Relaxed structures from a DFT study of Ar on Rh's site at the 1/2⟨110⟩ 60° dislocation in Rh (Fm-3m)

They can include metastable forms and reference structures, such as a clean host or a free molecule. Learned potentials proposed many of the starting structures, and made any amorphous part.

The defect in the dipole's cell (ArRh629), relaxed in PBEsol with the first 429 atoms held:
630
Lattice="40.6923 0 -0.6684 1.2043 26.2167 0.6924 0 0 8.0214" pbc="T T T"
Rh 19.523 1.009 -0.283
Rh 21.156 3.115 -0.21
Rh 19.806 7.525 -0.113
Rh 23.121 18.385 0.141
Rh 27.5 18.365 0.097
Rh 2.021 7.829 0.24
Rh 25.531 20.588 0.215
Rh 30.449 20.615 0.274
Rh 27.092 22.721 0.34
Rh 22.22 22.829 0.285
Rh 23.88 24.935 0.37
Rh 31.973 22.773 0.484
Rh 35.343 20.712 0.672
Rh 36.815 22.917 0.705
Rh 2.701 1.299 0.774
Rh 40.088 20.876 0.786
Rh 41.566 23.092 0.764
Rh 7.524 1.367 0.937
Rh 4.237 3.482 0.891
Rh 40.325 14.306 0.942
Rh 38.699 18.637 0.91
Rh 17.13 1.117 1.041
Rh 12.33 1.321 1.006
Rh 9.119 3.534 1.036
Rh 37.264 16.377 1.008
Rh 21.91 0.917 1.071
Rh 18.78 3.206 1.115
Rh 13.991 3.427 1.091
Rh 5.761 5.64 1.101
Rh 34.191 18.426 1.138
Rh 20.435 5.313 1.179
Rh 15.682 5.508 1.171
Rh 10.679 5.668 1.161
Rh 17.535 7.624 1.223
Rh 13.092 7.872 1.235
Rh 8.712 7.89 1.279
Rh 19.139 9.757 1.275
Rh 14.644 9.988 1.295
Rh 10.167 10.113 1.344
Rh 20.701 11.896 1.32
Rh 16.198 12.118 1.341
Rh 4.257 7.856 1.431
Rh 5.706 10.07 1.444
Rh 7.198 12.293 1.428
Rh 11.697 12.292 1.371
Rh 22.263 14.033 1.359
Rh 17.765 14.255 1.383
Rh 13.247 14.443 1.402
Rh 8.709 14.504 1.432
Rh 23.808 16.174 1.398
Rh 19.325 16.389 1.43
Rh 14.805 16.59 1.442
Rh 29.72 18.397 1.384
Rh 2.382 25.305 1.436
Rh 2.685 12.212 1.54
Rh 4.172 14.444 1.496
Rh 1.112 16.556 1.548
Rh 5.676 16.668 1.478
Rh 10.244 16.691 1.451
Rh 25.307 18.332 1.461
Rh 20.916 18.511 1.486
Rh 16.405 18.732 1.489
Rh 2.59 18.792 1.498
Rh 7.199 18.879 1.478
Rh 11.812 18.861 1.483
Rh 22.987 20.644 1.546
Rh 18.137 20.854 1.539
Rh 4.077 21.012 1.474
Rh 13.427 21.012 1.526
Rh 8.749 21.069 1.501
Rh 5.6 23.218 1.488
Rh 7.151 25.407 1.544
Rh 1.209 9.975 1.613
Rh 28.017 20.592 1.568
Rh 24.642 22.739 1.644
Rh 19.818 22.943 1.608
Rh 15.054 23.141 1.586
Rh 10.326 23.24 1.551
Rh 11.919 25.398 1.622
Rh 32.883 20.661 1.745
Rh 29.538 22.744 1.726
Rh 26.279 24.889 1.735
Rh 21.478 25.03 1.687
Rh 16.687 25.248 1.658
Rh 34.413 22.821 1.972
Rh 0.304 1.219 2.051
Rh 1.797 3.434 2.077
Rh 37.731 20.793 2.1
Rh 39.194 23.009 2.075
Rh 40.692 25.222 2.07
Rh 5.11 1.342 2.204
Rh 40.986 18.722 2.196
Rh 9.931 1.367 2.315
Rh 6.673 3.512 2.323
Rh 3.327 5.594 2.303
Rh 41.111 12.137 2.288
Rh 39.531 16.474 2.272
Rh 36.434 18.532 2.334
Rh 19.523 1.009 2.391
Rh 14.732 1.227 2.363
Rh 16.392 3.313 2.441
Rh 11.568 3.517 2.406
Rh 21.156 3.115 2.464
Rh 18.073 5.403 2.511
Rh 13.223 5.612 2.504
Rh 8.193 5.663 2.482
Rh 19.806 7.525 2.561
Rh 15.296 7.746 2.563
Rh 10.905 7.923 2.589
Rh 16.886 9.868 2.619
Rh 31.955 18.4 2.62
Rh 6.492 7.859 2.666
Rh 7.936 10.096 2.723
Rh 12.404 10.082 2.652
Rh 18.446 12.002 2.666
Rh 13.949 12.223 2.691
Rh 9.446 12.31 2.731
Rh 20.013 14.139 2.709
Rh 15.511 14.36 2.73
Rh 4.946 12.263 2.812
Rh 6.442 14.485 2.795
Rh 10.978 14.492 2.751
Rh 21.568 16.268 2.755
Rh 17.072 16.499 2.775
Rh 3.393 16.621 2.843
Rh 7.96 16.694 2.798
Rh 12.528 16.655 2.783
Rh 23.121 18.385 2.815
Rh 27.5 18.365 2.771
Rh 18.676 18.633 2.826
Rh 4.893 18.845 2.82
Rh 14.114 18.809 2.823
Rh 9.506 18.885 2.816
Rh 1.739 20.95 2.801
Rh 6.413 21.054 2.822
Rh 3.238 23.165 2.794
Rh 4.764 25.371 2.82
Rh 2.021 7.829 2.913
Rh 3.464 10.04 2.855
Rh 1.901 14.385 2.884
Rh 25.531 20.588 2.889
Rh 30.449 20.615 2.948
Rh 20.527 20.749 2.879
Rh 15.775 20.943 2.871
Rh 11.086 21.055 2.852
Rh 17.43 23.051 2.935
Rh 7.963 23.243 2.859
Rh 12.687 23.206 2.908
Rh 9.538 25.418 2.928
Rh 27.092 22.721 3.014
Rh 22.22 22.829 2.959
Rh 23.88 24.935 3.044
Rh 19.08 25.14 3.009
Rh 14.3 25.339 2.979
Rh 31.973 22.773 3.157
Rh 35.343 20.712 3.346
Rh 2.701 1.299 3.447
Rh 36.815 22.917 3.379
Rh 41.566 23.092 3.438
Rh 40.088 20.876 3.459
Rh 7.524 1.367 3.611
Rh 4.237 3.482 3.565
Rh 40.325 14.306 3.616
Rh 38.699 18.637 3.584
Rh 21.91 0.917 3.744
Rh 17.13 1.117 3.714
Rh 12.33 1.321 3.679
Rh 9.119 3.534 3.71
Rh 37.264 16.377 3.682
Rh 18.78 3.206 3.788
Rh 13.991 3.427 3.765
Rh 15.682 5.508 3.845
Rh 5.761 5.64 3.775
Rh 10.679 5.668 3.835
Rh 34.191 18.426 3.811
Rh 20.435 5.313 3.852
Rh 17.535 7.624 3.897
Rh 13.092 7.872 3.909
Rh 19.139 9.757 3.949
Rh 8.712 7.89 3.953
Rh 14.644 9.988 3.969
Rh 10.167 10.113 4.018
Rh 20.7 11.896 3.994
Rh 16.198 12.118 4.015
Rh 11.697 12.292 4.044
Rh 22.263 14.033 4.033
Rh 4.257 7.856 4.105
Rh 5.706 10.07 4.117
Rh 7.198 12.293 4.102
Rh 17.765 14.255 4.057
Rh 13.247 14.443 4.076
Rh 8.709 14.504 4.106
Rh 23.808 16.174 4.072
Rh 19.325 16.389 4.104
Rh 14.805 16.59 4.116
Rh 10.244 16.691 4.125
Rh 25.307 18.332 4.135
Rh 29.72 18.397 4.058
Rh 4.077 21.012 4.148
Rh 2.382 25.305 4.11
Rh 2.685 12.212 4.213
Rh 4.172 14.444 4.17
Rh 1.112 16.556 4.222
Rh 5.676 16.668 4.152
Rh 20.916 18.511 4.16
Rh 16.405 18.732 4.162
Rh 2.59 18.792 4.172
Rh 7.199 18.879 4.152
Rh 11.812 18.861 4.156
Rh 22.987 20.644 4.22
Rh 28.017 20.592 4.242
Rh 18.137 20.854 4.213
Rh 13.427 21.012 4.2
Rh 8.749 21.069 4.175
Rh 5.6 23.218 4.161
Rh 10.326 23.24 4.225
Rh 7.151 25.407 4.217
Rh 1.209 9.975 4.286
Rh 24.642 22.739 4.318
Rh 19.818 22.943 4.282
Rh 15.054 23.141 4.26
Rh 16.687 25.248 4.332
Rh 11.919 25.398 4.295
Rh 32.883 20.661 4.419
Rh 29.538 22.744 4.4
Rh 26.279 24.889 4.408
Rh 21.478 25.03 4.36
Rh 34.413 22.821 4.646
Rh 0.304 1.219 4.725
Rh 39.194 23.009 4.749
Rh 40.692 25.222 4.744
Rh 1.797 3.434 4.751
Rh 37.731 20.793 4.774
Rh 5.11 1.342 4.877
Rh 39.531 16.474 4.946
Rh 40.986 18.722 4.87
Rh 14.732 1.227 5.036
Rh 9.931 1.367 4.989
Rh 6.672 3.512 4.996
Rh 3.327 5.594 4.977
Rh 41.111 12.137 4.962
Rh 36.434 18.532 5.008
Rh 19.523 1.009 5.065
Rh 21.156 3.115 5.138
Rh 16.392 3.313 5.115
Rh 11.568 3.517 5.079
Rh 18.073 5.403 5.184
Rh 13.223 5.612 5.177
Rh 8.193 5.663 5.156
Rh 19.806 7.525 5.234
Rh 15.296 7.746 5.237
Rh 6.492 7.859 5.34
Rh 10.905 7.923 5.263
Rh 16.886 9.868 5.293
Rh 12.404 10.082 5.325
Rh 18.446 12.002 5.34
Rh 31.955 18.4 5.294
Rh 7.936 10.096 5.397
Rh 13.949 12.223 5.365
Rh 9.446 12.31 5.404
Rh 20.013 14.139 5.382
Rh 15.511 14.36 5.403
Rh 10.978 14.492 5.425
Rh 21.568 16.268 5.429
Rh 17.072 16.499 5.448
Rh 27.5 18.365 5.445
Rh 3.464 10.04 5.529
Rh 4.946 12.263 5.486
Rh 6.442 14.485 5.469
Rh 3.393 16.621 5.517
Rh 7.96 16.694 5.472
Rh 12.528 16.655 5.456
Rh 23.121 18.385 5.488
Rh 18.676 18.633 5.5
Rh 4.893 18.845 5.494
Rh 14.114 18.809 5.497
Rh 9.506 18.885 5.49
Rh 1.739 20.95 5.475
Rh 15.775 20.943 5.544
Rh 6.413 21.054 5.496
Rh 11.086 21.055 5.526
Rh 3.238 23.165 5.468
Rh 7.963 23.243 5.533
Rh 4.764 25.371 5.494
Rh 2.021 7.829 5.587
Rh 1.901 14.385 5.557
Rh 25.531 20.588 5.563
Rh 30.449 20.615 5.622
Rh 20.527 20.749 5.552
Rh 22.22 22.829 5.633
Rh 17.43 23.051 5.608
Rh 12.687 23.206 5.582
Rh 9.538 25.418 5.602
Rh 27.091 22.721 5.688
Rh 23.88 24.935 5.718
Rh 19.08 25.14 5.682
Rh 14.3 25.339 5.653
Rh 31.973 22.773 5.831
Rh 35.343 20.712 6.02
Rh 2.701 1.299 6.121
Rh 40.088 20.876 6.133
Rh 36.815 22.917 6.052
Rh 41.566 23.092 6.112
Rh 4.237 3.482 6.239
Rh 7.524 1.367 6.284
Rh 40.325 14.306 6.29
Rh 38.699 18.637 6.258
Rh 21.91 0.917 6.418
Rh 17.13 1.117 6.388
Rh 12.33 1.321 6.353
Rh 13.991 3.427 6.438
Rh 9.119 3.534 6.383
Rh 5.761 5.64 6.449
Rh 37.264 16.377 6.356
Rh 18.78 3.206 6.462
Rh 20.435 5.313 6.526
Rh 15.682 5.508 6.518
Rh 10.679 5.668 6.509
Rh 34.191 18.426 6.485
Rh 17.535 7.624 6.571
Rh 8.712 7.89 6.627
Rh 13.092 7.872 6.583
Rh 19.139 9.757 6.622
Rh 14.644 9.988 6.643
Rh 10.167 10.113 6.691
Rh 20.701 11.896 6.667
Rh 16.198 12.118 6.689
Rh 11.697 12.292 6.718
Rh 22.263 14.033 6.706
Rh 17.765 14.255 6.731
Rh 23.808 16.174 6.746
Rh 29.72 18.397 6.731
Rh 4.257 7.856 6.778
Rh 5.706 10.071 6.791
Rh 7.198 12.293 6.775
Rh 4.172 14.444 6.843
Rh 13.247 14.443 6.75
Rh 8.709 14.504 6.78
Rh 19.325 16.389 6.778
Rh 14.805 16.59 6.79
Rh 5.676 16.668 6.826
Rh 10.244 16.691 6.799
Rh 25.307 18.332 6.808
Rh 20.916 18.511 6.834
Rh 16.405 18.732 6.836
Rh 2.59 18.792 6.846
Rh 7.199 18.879 6.826
Rh 11.812 18.861 6.83
Rh 4.077 21.012 6.821
Rh 8.749 21.069 6.848
Rh 5.6 23.218 6.835
Rh 2.382 25.305 6.784
Rh 2.685 12.212 6.887
Rh 1.112 16.556 6.895
Rh 22.987 20.644 6.893
Rh 28.017 20.592 6.915
Rh 18.137 20.854 6.886
Rh 13.427 21.012 6.874
Rh 15.054 23.141 6.934
Rh 10.326 23.24 6.898
Rh 7.151 25.407 6.891
Rh 1.209 9.975 6.96
Rh 24.642 22.739 6.991
Rh 19.818 22.943 6.956
Rh 21.478 25.03 7.035
Rh 16.687 25.248 7.006
Rh 11.919 25.398 6.969
Rh 32.883 20.661 7.092
Rh 29.538 22.743 7.074
Rh 26.279 24.889 7.082
Rh 34.413 22.821 7.319
Rh 0.304 1.219 7.398
Rh 1.797 3.434 7.424
Rh 37.731 20.793 7.447
Rh 39.194 23.009 7.422
Rh 40.692 25.222 7.417
Rh 40.986 18.722 7.544
Rh 5.11 1.342 7.551
Rh 41.111 12.137 7.635
Rh 39.531 16.474 7.62
Rh 14.732 1.227 7.71
Rh 9.931 1.367 7.662
Rh 6.672 3.512 7.67
Rh 3.327 5.594 7.651
Rh 36.434 18.532 7.681
Rh 16.392 3.313 7.788
Rh 11.568 3.517 7.753
Rh 8.193 5.663 7.829
Rh 18.073 5.403 7.858
Rh 13.223 5.612 7.851
Rh 15.296 7.746 7.911
Rh 10.905 7.924 7.936
Rh 6.492 7.859 8.014
Rh 16.886 9.868 7.967
Rh 12.404 10.082 7.999
Rh 18.446 12.002 8.014
Rh 13.949 12.223 8.038
Rh 31.955 18.4 7.967
Rh 7.936 10.096 8.07
Rh 9.446 12.31 8.078
Rh 20.013 14.139 8.057
Rh 15.511 14.36 8.078
Rh 6.442 14.485 8.143
Rh 10.978 14.492 8.1
Rh 21.568 16.268 8.102
Rh 17.072 16.499 8.123
Rh 7.96 16.694 8.146
Rh 12.528 16.655 8.131
Rh 1.739 20.95 8.149
Rh 3.238 23.165 8.142
Rh 3.464 10.04 8.202
Rh 4.946 12.263 8.16
Rh 1.901 14.385 8.232
Rh 3.393 16.621 8.191
Rh 18.676 18.633 8.174
Rh 4.893 18.845 8.168
Rh 14.114 18.809 8.171
Rh 9.506 18.885 8.164
Rh 20.527 20.749 8.227
Rh 15.775 20.943 8.219
Rh 6.413 21.054 8.171
Rh 11.086 21.055 8.2
Rh 7.963 23.243 8.207
Rh 4.764 25.371 8.168
Rh 17.43 23.051 8.283
Rh 12.687 23.206 8.256
Rh 14.3 25.339 8.327
Rh 9.538 25.418 8.276
Rh 19.08 25.14 8.357
Rh 39.643 9.879 -0.302
Rh 29.057 0.84 -0.171
Rh 24.289 0.856 -0.246
Rh 25.875 3.011 -0.178
Rh 22.779 5.244 -0.151
Rh 33.685 7.469 -0.157
Rh 38.214 7.618 -0.203
Rh 35.111 9.706 -0.175
Rh 36.585 11.952 -0.236
Rh 33.527 14.052 -0.165
Rh 33.834 0.939 -0.06
Rh 30.608 3.021 -0.113
Rh 35.344 3.158 -0.054
Rh 27.445 5.178 -0.128
Rh 32.16 5.177 -0.129
Rh 36.823 5.376 -0.076
Rh 24.387 7.395 -0.106
Rh 28.947 7.372 -0.131
Rh 25.962 9.568 -0.072
Rh 21.404 9.667 -0.066
Rh 30.521 9.652 -0.126
Rh 27.499 11.755 -0.053
Rh 32.041 11.83 -0.123
Rh 38.602 1.122 0.006
Rh 40.091 3.337 0.003
Rh 22.963 11.814 -0.026
Rh 24.513 13.965 0.006
Rh 29.011 13.973 -0.05
Rh 26.044 16.143 0.033
Rh 28.683 24.887 0.438
Rh 33.511 24.951 0.602
Rh 0.87 5.543 0.703
Rh 38.304 25.129 0.701
Rh 40.472 7.723 1.048
Rh 38.848 12.045 1.03
Rh 26.675 0.839 1.122
Rh 23.518 3.048 1.141
Rh 37.381 9.783 1.108
Rh 35.791 14.115 1.095
Rh 31.447 0.875 1.229
Rh 28.229 2.994 1.188
Rh 29.74 5.13 1.226
Rh 25.114 5.198 1.197
Rh 34.459 5.312 1.247
Rh 22.094 7.448 1.227
Rh 26.688 7.368 1.235
Ar 31.309 7.376 1.238
Rh 35.933 7.536 1.185
Rh 32.852 9.701 1.202
Rh 34.32 11.889 1.164
Rh 31.266 14.002 1.238
Rh 32.747 16.22 1.196
Rh 36.214 1.03 1.311
Rh 32.977 3.072 1.257
Rh 37.713 3.244 1.307
Rh 39.177 5.461 1.282
Rh 23.681 9.602 1.268
Rh 28.263 9.551 1.252
Rh 25.231 11.766 1.299
Rh 29.766 11.788 1.256
Rh 26.763 13.947 1.32
Rh 28.274 16.163 1.328
Rh 31.099 24.909 1.845
Rh 35.908 25.032 1.999
Rh 24.288 0.856 2.427
Rh 39.643 9.878 2.374
Rh 36.585 11.952 2.44
Rh 38.06 14.213 2.351
Rh 35.004 16.281 2.437
Rh 29.057 0.84 2.506
Rh 25.875 3.011 2.5
Rh 22.779 5.243 2.524
Rh 38.214 7.618 2.471
Rh 35.11 9.706 2.501
Rh 33.527 14.051 2.512
Rh 33.833 0.939 2.614
Rh 30.609 3.021 2.563
Rh 35.344 3.158 2.616
Rh 27.444 5.179 2.551
Rh 32.163 5.172 2.616
Rh 36.823 5.376 2.594
Rh 24.388 7.395 2.568
Rh 28.942 7.375 2.608
Rh 33.681 7.465 2.578
Rh 25.962 9.567 2.598
Rh 21.404 9.667 2.608
Rh 30.516 9.654 2.604
Rh 22.963 11.814 2.648
Rh 27.498 11.755 2.617
Rh 32.04 11.828 2.557
Rh 29.011 13.973 2.623
Rh 30.505 16.189 2.608
Rh 38.602 1.123 2.68
Rh 40.091 3.337 2.677
Rh 24.513 13.965 2.68
Rh 26.044 16.143 2.707
Rh 28.683 24.886 3.112
Rh 33.51 24.951 3.277
Rh 0.87 5.543 3.376
Rh 38.304 25.129 3.375
Rh 40.474 7.722 3.722
Rh 38.847 12.044 3.704
Rh 26.671 0.835 3.795
Rh 23.52 3.049 3.815
Rh 37.381 9.785 3.782
Rh 34.312 11.874 3.84
Rh 35.794 14.119 3.769
Rh 31.446 0.875 3.903
Rh 28.245 3.009 3.865
Rh 32.984 3.071 3.936
Rh 25.114 5.197 3.871
Rh 29.804 5.208 3.888
Rh 34.485 5.297 3.927
Rh 22.093 7.448 3.901
Rh 26.684 7.371 3.913
Rh 35.936 7.532 3.86
Rh 23.68 9.602 3.941
Rh 28.241 9.568 3.932
Rh 32.814 9.626 3.865
Rh 29.762 11.791 3.935
Rh 31.267 14.002 3.912
Rh 32.747 16.218 3.87
Rh 36.215 1.029 3.985
Rh 37.713 3.244 3.98
Rh 39.178 5.462 3.955
Rh 31.315 7.411 3.955
Rh 25.231 11.765 3.972
Rh 26.763 13.949 3.994
Rh 28.273 16.163 4.003
Rh 31.099 24.911 4.519
Rh 35.909 25.031 4.674
Rh 39.644 9.877 5.047
Rh 38.06 14.212 5.025
Rh 24.289 0.857 5.101
Rh 38.2 7.618 5.146
Rh 36.58 11.95 5.113
Rh 35.003 16.281 5.111
Rh 29.058 0.847 5.179
Rh 25.883 3.014 5.172
Rh 30.608 3.032 5.235
Rh 22.778 5.245 5.198
Rh 27.457 5.183 5.222
Rh 24.403 7.395 5.242
Rh 28.999 7.38 5.248
Rh 33.633 7.46 5.223
Rh 30.527 9.599 5.247
Rh 35.101 9.703 5.174
Rh 32.041 11.815 5.227
Rh 33.527 14.044 5.184
Rh 33.826 0.952 5.287
Rh 35.349 3.156 5.292
Rh 32.143 5.232 5.252
Rh 36.827 5.372 5.27
Rh 25.958 9.571 5.274
Rh 21.405 9.667 5.281
Rh 22.963 11.814 5.321
Rh 27.494 11.756 5.293
Rh 29.014 13.958 5.296
Rh 30.504 16.189 5.282
Rh 38.603 1.123 5.354
Rh 40.091 3.336 5.351
Rh 24.513 13.965 5.354
Rh 26.044 16.142 5.381
Rh 28.685 24.887 5.786
Rh 0.868 5.543 6.05
Rh 33.513 24.951 5.95
Rh 38.302 25.13 6.049
Rh 40.474 7.722 6.394
Rh 38.847 12.044 6.378
Rh 35.794 14.12 6.441
Rh 26.671 0.835 6.467
Rh 23.52 3.049 6.489
Rh 28.245 3.009 6.536
Rh 25.115 5.197 6.545
Rh 31.319 7.412 6.529
Rh 35.936 7.533 6.527
Rh 37.38 9.785 6.455
Rh 34.312 11.874 6.512
Rh 32.747 16.218 6.543
Rh 31.445 0.875 6.576
Rh 32.982 3.072 6.602
Rh 29.804 5.208 6.589
Rh 34.485 5.296 6.592
Rh 39.178 5.461 6.63
Rh 22.092 7.448 6.574
Rh 26.685 7.371 6.581
Rh 23.679 9.602 6.616
Rh 28.243 9.568 6.598
Rh 32.813 9.627 6.567
Rh 25.231 11.765 6.648
Rh 29.763 11.791 6.601
Rh 31.266 14.003 6.585
Rh 36.215 1.029 6.66
Rh 37.713 3.244 6.655
Rh 26.763 13.949 6.668
Rh 28.274 16.163 6.674
Rh 31.099 24.91 7.192
Rh 35.909 25.03 7.346
Rh 38.059 14.213 7.699
Rh 35.004 16.281 7.786
Rh 30.505 16.189 7.955

The defect in the perfect supercell (ArRh242), relaxed in PBEsol with the first 39 atoms held:
243
Lattice="20.8401 0 1.3369 11.5778 19.6482 1.3369 0 0 8.0214" pbc="T T T"
Rh 6.947 6.549 1.337
Rh 8.49 8.733 1.337
Rh 7.719 4.366 2.674
Rh 9.262 6.549 2.674
Rh 6.175 8.733 2.674
Rh 10.806 8.733 2.674
Rh 16.981 10.916 2.674
Rh 21.612 10.916 2.674
Rh 18.525 13.099 2.674
Rh 20.068 15.282 2.674
Rh 6.947 6.549 4.011
Rh 8.49 8.733 4.011
Rh 19.296 10.916 4.011
Rh 23.928 10.916 4.011
Rh 20.84 13.099 4.011
Rh 7.719 4.366 5.348
Rh 9.262 6.549 5.348
Rh 6.175 8.733 5.348
Rh 10.806 8.733 5.348
Rh 16.981 10.916 5.348
Rh 21.612 10.916 5.348
Rh 18.525 13.099 5.348
Rh 20.068 15.282 5.348
Rh 6.947 6.549 6.685
Rh 8.49 8.733 6.685
Rh 19.296 10.916 6.685
Rh 23.928 10.916 6.685
Rh 20.84 13.099 6.685
Rh 7.719 4.366 8.021
Rh 9.262 6.549 8.021
Rh 6.175 8.733 8.021
Rh 10.806 8.733 8.021
Rh 16.981 10.916 8.021
Rh 21.612 10.916 8.021
Rh 18.525 13.099 8.021
Rh 20.068 15.282 8.021
Rh 19.296 10.916 9.358
Rh 23.928 10.916 9.358
Rh 20.84 13.099 9.358
Rh 0.073 0.002 0.033
Rh 2.336 0 1.342
Rh 6.95 0 1.337
Rh 11.568 -0.001 1.337
Rh 3.868 2.187 1.336
Rh 8.491 2.183 1.336
Rh 13.116 2.187 1.335
Rh 5.405 4.368 1.337
Rh 10.033 4.367 1.337
Rh 14.66 4.371 1.336
Rh 11.576 6.55 1.337
Rh 16.206 6.56 1.336
Rh 13.122 8.732 1.336
Rh 10.035 10.912 1.338
Rh 14.665 10.918 1.335
Rh 11.581 13.089 1.337
Rh 13.127 15.278 1.336
Rh 16.135 0 1.37
Rh 17.729 2.251 1.371
Rh 4.626 0 2.675
Rh 9.259 -0.001 2.674
Rh 13.873 0.001 2.678
Rh 18.527 0.001 2.724
Rh 1.547 2.187 2.674
Rh 6.179 2.182 2.674
Rh 10.801 2.185 2.673
Rh 15.425 2.191 2.679
Rh 20.063 2.177 2.66
Rh 3.089 4.368 2.674
Rh 12.347 4.369 2.673
Rh 16.973 4.386 2.678
Rh 21.615 4.37 2.675
Rh 4.632 6.55 2.674
Rh 13.891 6.554 2.674
Rh 18.526 6.559 2.673
Rh 23.157 6.552 2.675
Rh 15.435 8.737 2.675
Rh 20.069 8.736 2.674
Rh 24.699 8.733 2.674
Rh 7.718 10.914 2.675
Rh 12.352 10.912 2.675
Rh 26.242 10.914 2.674
Rh 9.261 13.09 2.674
Rh 13.896 13.095 2.674
Rh 23.154 13.097 2.674
Rh 27.786 13.091 2.676
Rh 10.814 15.264 2.679
Rh 15.441 15.28 2.674
Rh 24.692 15.279 2.676
Rh 29.329 15.267 2.676
Rh 30.898 17.398 2.708
Rh 12.362 17.457 2.679
Rh 16.985 17.465 2.675
Rh 21.608 17.464 2.676
Rh 26.229 17.459 2.677
Rh 2.337 0 4.007
Rh 6.95 0.001 4.011
Rh 11.583 0 4.01
Rh 16.198 0.004 4.011
Rh 3.868 2.188 4.01
Rh 8.492 2.183 4.01
Rh 13.112 2.191 4.01
Rh 17.744 2.195 4.011
Rh 5.405 4.367 4.01
Rh 10.033 4.368 4.011
Rh 14.655 4.374 4.011
Rh 19.299 4.371 4.011
Rh 16.21 6.546 4.011
Rh 11.576 6.551 4.011
Rh 20.841 6.551 4.011
Rh 13.122 8.732 4.011
Rh 17.75 8.736 4.011
Rh 22.384 8.734 4.011
Rh 10.037 10.912 4.011
Rh 14.665 10.917 4.011
Rh 11.577 13.103 4.011
Rh 16.211 13.098 4.011
Rh 25.47 13.097 4.012
Rh 13.132 15.275 4.011
Rh 17.754 15.28 4.011
Rh 22.382 15.281 4.011
Rh 27.013 15.28 4.012
Rh 14.675 17.458 4.012
Rh 19.295 17.465 4.011
Rh 23.919 17.461 4.012
Rh 28.565 17.473 3.998
Rh 11.589 19.645 4.011
Rh 0.073 0.001 5.315
Rh 4.642 0.001 5.348
Rh 9.259 0 5.348
Rh 13.873 0.001 5.343
Rh 18.522 -0.001 5.299
Rh 1.558 2.19 5.345
Rh 6.179 2.184 5.346
Rh 10.802 2.184 5.347
Rh 15.425 2.192 5.344
Rh 3.095 4.37 5.346
Rh 12.347 4.368 5.348
Rh 16.973 4.385 5.343
Rh 21.614 4.369 5.347
Rh 4.633 6.552 5.348
Rh 13.891 6.553 5.348
Rh 18.526 6.559 5.348
Rh 23.157 6.552 5.346
Rh 15.435 8.737 5.346
Rh 20.069 8.735 5.347
Rh 24.699 8.732 5.348
Rh 7.719 10.914 5.348
Rh 12.352 10.912 5.347
Rh 26.243 10.915 5.348
Rh 9.261 13.09 5.348
Rh 13.896 13.095 5.348
Rh 23.155 13.098 5.348
Rh 27.786 13.098 5.348
Rh 10.814 15.263 5.344
Rh 15.44 15.28 5.349
Rh 24.699 15.281 5.348
Rh 29.328 15.278 5.348
Rh 12.362 17.458 5.343
Rh 16.986 17.464 5.349
Rh 21.608 17.466 5.348
Rh 26.24 17.462 5.348
Rh 30.883 17.454 5.348
Rh 20.062 2.176 5.361
Rh 2.334 0.002 6.684
Rh 6.947 0 6.685
Rh 11.567 0 6.685
Rh 16.137 -0.001 6.653
Rh 3.868 2.187 6.684
Rh 8.491 2.183 6.684
Rh 13.116 2.187 6.685
Rh 17.729 2.25 6.651
Rh 5.407 4.369 6.684
Rh 10.033 4.367 6.684
Rh 14.66 4.371 6.686
Rh 19.298 4.382 6.683
Rh 11.577 6.55 6.684
Rh 16.206 6.56 6.685
Rh 20.841 6.558 6.683
Rh 13.122 8.731 6.686
Rh 17.752 8.737 6.684
Rh 22.386 8.735 6.685
Rh 10.035 10.912 6.684
Rh 14.665 10.917 6.686
Rh 11.581 13.089 6.686
Rh 16.211 13.099 6.684
Rh 25.47 13.097 6.684
Rh 13.127 15.278 6.686
Rh 17.754 15.282 6.685
Rh 22.382 15.28 6.685
Rh 27.012 15.279 6.684
Rh 14.671 17.462 6.687
Rh 19.296 17.465 6.686
Rh 23.919 17.461 6.686
Rh 28.564 17.472 6.699
Rh 4.642 0.001 8.021
Rh 9.262 0 8.021
Rh 13.875 -0.001 8.022
Ar 18.525 0.001 8.024
Rh 1.559 2.191 8.023
Rh 6.179 2.184 8.022
Rh 10.805 2.185 8.021
Rh 15.448 2.175 8.021
Rh 20.113 2.245 8.022
Rh 3.095 4.371 8.023
Rh 12.347 4.369 8.021
Rh 16.977 4.384 8.022
Rh 21.623 4.382 8.022
Rh 23.154 6.547 8.021
Rh 4.633 6.553 8.021
Rh 13.891 6.552 8.022
Rh 18.525 6.559 8.021
Rh 15.436 8.736 8.021
Rh 20.069 8.737 8.021
Rh 24.7 8.734 8.021
Rh 7.718 10.912 8.022
Rh 12.351 10.913 8.022
Rh 26.243 10.916 8.022
Rh 9.262 13.09 8.022
Rh 13.896 13.097 8.022
Rh 23.154 13.097 8.022
Rh 27.786 13.091 8.021
Rh 10.81 15.265 8.021
Rh 15.44 15.28 8.022
Rh 24.693 15.278 8.02
Rh 29.329 15.267 8.02
Rh 30.898 17.399 7.987
Rh 12.339 17.473 8.023
Rh 16.982 17.463 8.022
Rh 21.608 17.464 8.021
Rh 26.229 17.458 8.021
Rh 19.299 4.383 9.36
Rh 20.842 6.558 9.36
Rh 17.752 8.737 9.359
Rh 22.384 8.733 9.358
Rh 16.211 13.099 9.359
Rh 25.473 13.103 9.359
Rh 17.755 15.282 9.359
Rh 22.38 15.28 9.359
Rh 27.004 15.267 9.359
Rh 28.514 17.404 9.358
Rh 14.671 17.462 9.358
Rh 19.296 17.466 9.359
Rh 23.919 17.462 9.359
